Relaxed surfaces of YMg5Al9C10 (Cm)

Miller indices refer to the conventional cell with roughly a = 29.6 Å, b = 3.4 Å, c = 5.9 Å, beta = 90.0°. A slab's termination, or an adsorbate's site, needn't be the most stable one. Unless it was free, the lattice is the bulk crystal's, which may come from another functional.

A (001) slab (18 Al, 20 C, 10 Mg and 2 Y atoms), relaxed in r2SCAN with the first 20 atoms held:
50
Lattice="3.4177 0 0 -1.7089 14.8282 0 0 0 25.518" pbc="T T F"
C 0 3.996 11.343
C 1.709 1.01 11.412
C 1.709 6.918 11.374
C 0 9.842 11.444
C 1.709 12.784 11.365
Al 1.709 4.967 11.817
Al 0 2.064 11.852
Al 0 7.882 11.869
Al 1.709 10.799 11.953
Al 0 13.754 11.991
Al 1.709 1.072 13.527
Al 0 4.013 13.567
Al 1.709 6.893 13.596
Al 0 9.781 13.664
Mg 1.709 12.735 13.699
C 0 2.062 14.018
C 1.709 4.938 14.031
C 0 7.812 14.067
C 0 13.987 14.081
C 1.709 10.671 14.157
Mg 1.709 12.76 7.505
Al 1.709 1.054 7.662
Al 0 4 7.751
Al 1.709 6.891 7.818
Al 0 9.773 7.845
C 0 2.049 8.12
C 1.709 4.933 8.209
C 0 13.964 8.208
C 0 7.81 8.251
C 1.709 10.694 8.297
Mg 1.709 3.028 9.708
Mg 0 11.78 9.742
Y 1.709 14.705 9.717
Mg 0 5.961 9.778
Mg 1.709 8.889 9.828
Y 0 0.016 15.628
Mg 1.709 3.08 15.59
Mg 0 5.978 15.607
Mg 1.709 8.836 15.639
Mg 0 11.64 15.729
C 1.709 6.937 17.246
C 0 3.99 17.262
C 0 9.874 17.348
C 1.709 0.995 17.382
C 1.709 12.813 17.418
Al 1.709 4.982 17.645
Al 0 2.051 17.748
Al 0 7.903 17.673
Al 1.709 10.822 17.771
Al 0 13.775 17.831

A (010) slab (54 Al, 60 C, 30 Mg and 6 Y atoms), relaxed in r2SCAN:
150
Lattice="5.8775 0 0 -0.0669 29.6563 0 0 0 23.8443" pbc="T T F"
Mg 3.718 2.114 7.294
Y 0.118 0.094 7.626
Al 3.542 13.707 7.637
C 4.108 15.575 7.572
C 1.531 2.1 7.723
Al 2.174 15.702 7.69
C 1.689 19.87 7.738
Al 3.707 19.984 7.722
Al 2.147 21.78 7.708
C 4.169 21.899 7.682
C 1.545 25.676 7.734
Al 3.57 25.686 7.698
Al 2.13 27.55 7.744
C 4.117 27.59 7.693
C 4.229 4.167 7.784
C 1.642 7.954 7.812
Al 3.655 7.991 7.79
Al 2.158 9.842 7.813
C 4.178 9.907 7.799
C 1.57 13.745 7.784
Mg 0.202 18.143 7.838
Mg 5.786 23.712 7.833
Al 2.253 3.959 7.91
Mg 5.857 5.956 7.896
Mg 5.787 11.751 7.918
Mg 5.783 3.053 9.063
Y 5.755 14.809 9.111
Mg 5.736 26.61 9.122
C 4.378 0.931 9.158
Mg 5.849 8.871 9.21
C 1.538 16.895 9.248
Mg 3.876 16.913 9.219
Mg 0.004 20.839 9.224
Al 2.224 1.175 9.33
C 4.39 18.968 9.278
C 1.497 22.791 9.329
C 4.232 24.725 9.316
Al 3.743 28.679 9.307
C 1.549 28.765 9.276
C 1.572 5.044 9.432
C 4.318 7.015 9.406
C 1.506 10.873 9.423
C 4.216 12.774 9.369
Al 2.149 18.861 9.385
Al 3.756 22.798 9.374
Al 1.952 24.726 9.399
Al 3.853 5.079 9.475
Al 2.043 6.976 9.46
Al 3.773 10.841 9.473
Al 2.031 12.79 9.452
C 4.288 15.736 11.044
Al 2.18 15.91 10.991
Al 3.841 19.903 11.027
Al 2.032 21.767 11.03
C 4.229 21.858 11.05
Al 3.745 25.724 11.01
Al 2.027 27.649 11.004
C 4.168 27.682 11.039
Y 0.062 0.092 11.125
C 1.625 2.023 11.131
Mg 3.915 2.11 11.055
Al 2.108 3.995 11.099
Mg 0.026 5.939 11.124
Al 3.814 7.974 11.104
Al 2.014 9.868 11.118
Al 3.741 13.819 11.086
C 1.62 13.856 11.133
Mg 0.012 17.938 11.062
C 1.627 19.811 11.055
Mg 5.802 23.691 11.092
C 1.524 25.72 11.07
C 4.348 4.166 11.157
C 1.593 7.931 11.163
C 4.23 9.926 11.173
Mg 5.831 11.779 11.168
Y 0.029 14.92 12.719
C 1.592 16.852 12.713
Al 2.075 18.823 12.746
C 4.315 18.994 12.688
Mg -0.007 20.767 12.721
C 1.56 22.759 12.682
Al 3.78 22.802 12.74
Al 1.981 24.696 12.727
C 4.197 24.754 12.671
Mg 5.797 26.607 12.676
C 1.587 28.685 12.711
C 4.322 0.908 12.8
Mg 0.045 3.109 12.782
C 1.66 4.983 12.79
Al 3.875 5.075 12.817
Al 2.066 6.939 12.814
C 4.263 7.03 12.795
Mg 5.835 8.863 12.752
C 1.558 10.892 12.774
Al 3.778 10.896 12.834
Al 2.061 12.821 12.84
C 4.202 12.854 12.806
Mg 3.882 16.938 12.789
Al 3.707 28.647 12.758
Al 2.214 1.082 12.853
Al 1.985 9.898 14.445
C 1.539 19.873 14.412
Al 3.819 19.907 14.37
Al 2.01 21.804 14.385
C 4.285 21.844 14.439
C 1.473 25.701 14.422
Al 3.74 25.669 14.372
Al 1.998 27.618 14.392
Al 2.182 4.033 14.46
C 1.531 7.963 14.516
Al 3.789 7.97 14.471
C 4.265 9.897 14.529
Al 3.777 13.851 14.537
Al 2.191 16.003 14.514
C 4.182 27.602 14.475
C 1.571 2.067 14.597
Mg 3.91 2.085 14.626
C 4.423 4.14 14.566
Mg 0.037 6.011 14.62
C 1.582 13.937 14.568
Mg 5.816 23.699 14.634
Mg 5.77 11.782 14.723
C 4.345 15.759 14.686
Y 5.722 29.637 14.733
Mg 5.749 17.881 14.782
Al 2.219 18.787 15.934
Mg 5.824 20.784 15.948
Mg 5.753 26.579 15.927
Mg 0.235 3.315 16.006
Mg 5.819 8.883 16.012
C 1.608 22.782 16.033
Al 2.124 24.67 16.031
C 4.145 24.735 16.045
C 1.723 5.042 16.106
Al 3.74 5.156 16.122
Al 2.181 6.952 16.136
C 1.578 10.848 16.11
Al 3.604 10.858 16.147
Al 2.163 12.722 16.1
C 1.498 16.928 16.121
C 4.195 18.996 16.06
Al 3.622 22.819 16.054
C 1.537 28.573 16.06
Al 2.208 0.874 16.155
C 4.202 7.071 16.162
C 4.151 12.761 16.151
Y 0.084 14.922 16.218
Al 3.509 28.535 16.208
C 4.142 0.747 16.273
Mg 3.685 16.942 16.55

A (100) slab (18 Al, 20 C, 10 Mg and 2 Y atoms), relaxed in r2SCAN with the first 20 atoms held:
50
Lattice="6.7989 0 0 3.3628 5.909 0 0 0 30.1281" pbc="T T F"
Al 4.106 0.411 12.438
C 7.266 2.248 12.408
Al 2.388 3.365 12.438
C 5.548 5.203 12.408
Mg 5.018 2.918 13.342
Mg 10.098 5.872 13.342
C 4.478 0.627 14.394
Al 7.645 2.468 14.36
C 2.76 3.582 14.394
Al 5.927 5.423 14.36
C 1.293 0.752 15.33
Al 3.216 1.87 15.318
C 6.374 3.706 15.33
Al 8.296 4.824 15.318
Mg 5.823 1.409 16.253
Mg 4.105 4.364 16.253
Al 1.729 1.006 17.263
C 3.602 2.095 17.27
Al 6.81 3.96 17.263
C 8.683 5.049 17.27
Mg 9.793 5.695 7.914
C 4.508 0.533 8.672
Al 7.837 2.582 8.749
C 2.693 3.654 8.671
Al 6.12 5.534 8.75
Al 3.594 2.09 9.324
C 1.192 0.693 9.37
C 6.426 3.736 9.559
Al 8.297 4.824 9.699
Mg 5.914 1.422 10.507
Mg 4.161 4.436 10.508
Al 1.8 1.046 11.365
C 3.644 2.12 11.43
Al 6.792 3.95 11.512
C 8.76 5.094 11.579
C 7.27 2.251 18.21
Al 2.341 3.337 18.194
Al 4.012 0.357 18.33
C 5.578 5.22 18.306
Y 5.003 2.936 19.419
Y 10.107 5.851 19.42
C 2.774 3.591 20.115
Al 7.831 2.578 20.18
C 4.517 0.65 20.344
Al 6.013 5.473 20.54
C 1.295 0.851 21.195
C 6.461 3.659 21.195
Mg 3.165 1.95 21.492
Mg 8.341 4.741 21.493
Mg 6.338 1.708 22.055

A (51-2) slab (45 Al, 50 C, 25 Mg and 5 Y atoms), relaxed in r2SCAN with the first 50 atoms held:
125
Lattice="9.0149 0 0 2.5144 15.8311 0 0 0 25.7264" pbc="T T F"
C 6.666 6.554 11.331
C 5.343 9.625 11.338
C 8.025 3.513 11.357
C 4.034 12.704 11.36
C 2.776 15.829 11.427
Al 6.406 4.604 11.738
Al 5.062 7.679 11.717
Al 3.743 10.757 11.726
Al 2.417 13.89 11.707
Mg 7.729 1.458 11.759
Mg 1.367 2.607 11.824
Mg 9.024 5.606 11.815
Mg 7.693 8.68 11.812
Mg 6.357 11.78 11.791
Y 5.099 15.102 11.785
Al 5.321 0.437 11.949
Al 3.996 3.583 11.926
Al 2.642 6.681 11.884
Al 10.322 9.786 11.864
Al 9.045 12.903 11.911
C 3.616 1.567 12.208
C 10.037 7.841 12.236
C 8.716 10.958 12.23
C 2.367 4.732 12.271
C 7.461 14.162 12.272
C 5.433 4.293 13.445
C 4.075 7.335 13.418
C 2.751 10.406 13.425
C 10.457 13.485 13.447
C 6.684 0.778 13.514
Mg 5.138 2.238 13.846
Al 3.814 5.384 13.825
Al 2.471 8.459 13.804
Al 10.166 11.538 13.813
Al 8.841 14.67 13.794
Y 9.008 0.052 13.872
Mg 7.79 3.388 13.911
Mg 6.432 6.386 13.902
Mg 5.102 9.46 13.899
Mg 3.766 12.561 13.878
Al 2.73 1.217 14.036
Al 1.405 4.363 14.013
Al 9.065 7.462 13.971
Al 7.731 10.567 13.951
Al 6.454 13.683 13.998
C 1.025 2.348 14.295
C 7.445 8.622 14.324
C 6.125 11.739 14.317
C 8.791 5.513 14.358
C 4.87 14.943 14.359
Mg 7.055 1.135 7.845
Al 7.876 5.102 7.93
Al 6.555 8.259 7.92
Al 5.146 11.379 7.903
Al 0.45 2.115 7.953
Al 3.855 14.598 7.996
C 8.982 0.172 8.081
C 7.813 3.169 8.154
C 6.481 6.37 8.169
C 5.134 9.504 8.159
C 3.779 12.685 8.177
C 9.314 5.768 9.331
C 5.418 15.064 9.344
C 1.74 2.755 9.354
C 7.996 8.874 9.37
C 6.699 11.984 9.377
Y 7.695 14.243 9.545
Al 5.214 5.896 9.633
Al 3.85 8.99 9.585
Al 2.529 12.118 9.604
Mg 1.384 0.689 9.727
Al 9.1 3.829 9.722
Mg 2.566 4.876 9.707
Al 7.737 6.932 9.711
Mg 10.216 7.917 9.657
Al 6.387 10.031 9.695
Mg 8.894 10.946 9.689
Al 5.058 13.111 9.689
Mg 3.874 1.895 9.754
Al 6.589 2.888 9.781
Al 10.489 15.378 9.796
C 6.244 0.797 10.02
C 4.983 3.965 10.236
C 3.621 7.058 10.178
C 2.278 10.18 10.169
C 10.043 13.396 10.217
C 2.879 5.085 15.528
C 1.473 8.116 15.641
C 9.147 11.187 15.596
C 7.82 14.247 15.556
C 4.051 1.557 15.838
Al 7.516 12.318 15.844
Mg 5.284 4.243 15.897
Mg 3.917 7.131 15.935
Al 6.393 8.198 15.941
Al 8.841 9.236 15.855
Mg 2.608 10.261 15.941
Al 5.084 11.315 15.941
Al 6.223 15.431 15.875
Al 1.25 6.076 15.981
Mg 10.294 13.387 15.952
Al 3.806 14.444 15.989
Y 6.471 0.858 16.115
Al 9.105 2.017 16.076
Mg 2.518 3.102 16.105
Al 7.829 5.065 16.078
C 7.436 3.113 16.308
C 3.529 12.499 16.338
C 11.249 15.669 16.316
C 6.177 6.29 16.36
C 4.84 9.381 16.351
C 9.07 5.834 17.619
C 7.791 8.85 17.634
C 6.454 11.887 17.584
C 5.113 14.979 17.65
Al 0.881 0.296 17.819
C 1.378 2.162 17.771
Al 7.424 6.851 17.787
Al 6.131 9.936 17.756
Al 4.837 13.021 17.763
Mg 9.839 7.842 17.897
Mg 8.589 11.026 17.954
Mg 7.45 14.034 18.029
Mg 9.003 3.754 18.133
Y 3.482 1.329 18.167
